Relaxed structures from a DFT study of the aqueous cleavage of the Si-C bond of Si(OH)3-CH2NH2 (a cluster model of a low-k film, as made or after a plasma) by acid hydrolysis with H3O⁺; 3 further explicit waters

They can include metastable forms and fragments. Learned potentials proposed many of the starting structures.

The reactants' complex (1 C, 16 H, 1 N, 7 O and 1 Si atoms, charge +1, singlet), relaxed in B3LYP-D4 in a continuum of water:
26
pbc="F F F"
N -0.29 0.521 1.678
C 1.162 0.206 1.506
Si 1.801 0.329 -0.259
O 3.368 -0.124 -0.132
O 1.723 1.86 -0.828
O 0.926 -0.615 -1.276
O -0.89 2.478 -0.365
O -1.68 0.25 -1.754
O -2.004 -1.375 0.436
O 0.058 -2.975 -0.413
H -0.529 0.623 2.672
H -0.911 -0.228 1.292
H 1.332 -0.806 1.903
H 1.733 0.904 2.136
H 3.943 -0.13 -0.912
H -0.564 1.4 1.198
H 0.696 -1.544 -0.981
H 0.827 2.277 -0.787
H -1.366 1.848 -0.956
H -1.36 3.324 -0.419
H -2.033 0.163 -2.652
H -0.746 -0.058 -1.794
H -2.89 -1.576 0.775
H -2.131 -0.849 -0.389
H 0.568 -3.338 0.326
H -0.743 -2.568 -0.005

The products' complex (1 C, 16 H, 1 N, 7 O and 1 Si atoms, charge +1, singlet), relaxed in B3LYP-D4 in a continuum of water:
26
pbc="F F F"
N -0.118 2.023 -0.552
C -0.066 3.476 -0.26
Si -0.18 -2.142 -1.277
O 1.128 -1.259 -1.678
O -0.326 -3.196 -2.518
O -1.562 -1.299 -1.128
O -1.769 0.332 1.023
O 0.357 -0.933 2.186
O 0.052 -2.889 0.183
O 1.976 0.336 0.361
H -0.866 1.543 -0.009
H 0.768 1.54 -0.291
H -1.024 3.933 -0.538
H 0.747 3.93 -0.839
H 1.523 -0.683 -0.976
H -1.108 -0.066 1.639
H -1.706 -0.72 -0.337
H -1.106 -3.768 -2.552
H 0.116 3.612 0.813
H 2.911 0.477 0.576
H 0.259 -1.763 1.669
H 0.508 -1.201 3.105
H 0.812 -3.486 0.267
H -2.595 0.429 1.521
H -0.29 1.841 -1.547
H 1.558 -0.069 1.158

An intermediate (1 C, 16 H, 1 N, 7 O and 1 Si atoms, charge +1, singlet), relaxed in B3LYP-D4 in a continuum of water:
26
pbc="F F F"
N -0.413 -0.526 2.173
C 0.126 -1.15 0.928
Si 1.526 -0.167 0.112
O 3.006 -0.875 -0.185
O 1.101 1.113 -0.891
O 1.914 0.71 1.526
O -1.968 1.638 1.33
O -1.392 -1.089 -2.552
O 1.024 -1.348 -1.508
O -1.582 1.387 -1.399
H 0.346 -0.206 2.786
H -1.008 0.31 1.94
H -0.723 -1.298 0.249
H 0.511 -2.147 1.189
H -1.644 -0.206 -2.188
H 1.28 1.978 -0.489
H 2.667 1.318 1.502
H 3.692 -0.638 0.456
H -2.905 1.559 1.563
H -0.598 1.368 -1.313
H 1.668 -1.312 -2.233
H -2.018 -1.719 -2.163
H 0.112 -1.257 -1.923
H -0.998 -1.182 2.703
H -1.939 1.588 0.345
H -1.785 2.154 -1.957

An intermediate (1 C, 16 H, 1 N, 7 O and 1 Si atoms, charge +1, singlet), relaxed in B3LYP-D4 in a continuum of water:
26
pbc="F F F"
N 2.063 -0.149 -2.354
C 0.742 0.429 -1.936
Si -0.158 -0.726 -0.642
O -1.519 0.343 -0.562
O -0.934 -1.739 0.6
O 1.14 -0.473 0.444
O -1.437 -0.675 2.993
O 0.981 1.991 1.661
O -1.545 1.529 1.745
O -0.124 -1.989 -1.771
H 2.558 0.423 -3.05
H 1.938 -1.087 -2.756
H 0.954 1.427 -1.525
H 0.155 0.559 -2.857
H -1.538 1.035 -1.241
H -1.792 -2.095 0.328
H 1.114 -1.032 1.236
H -1.646 1.118 0.814
H -1.257 -1.17 2.138
H 2.689 -0.254 -1.544
H 1.253 2.714 1.074
H 1.186 1.155 1.169
H -0.566 1.842 1.766
H -1.577 0.701 2.37
H -0.411 -2.851 -1.436
H -2.271 -1.029 3.338
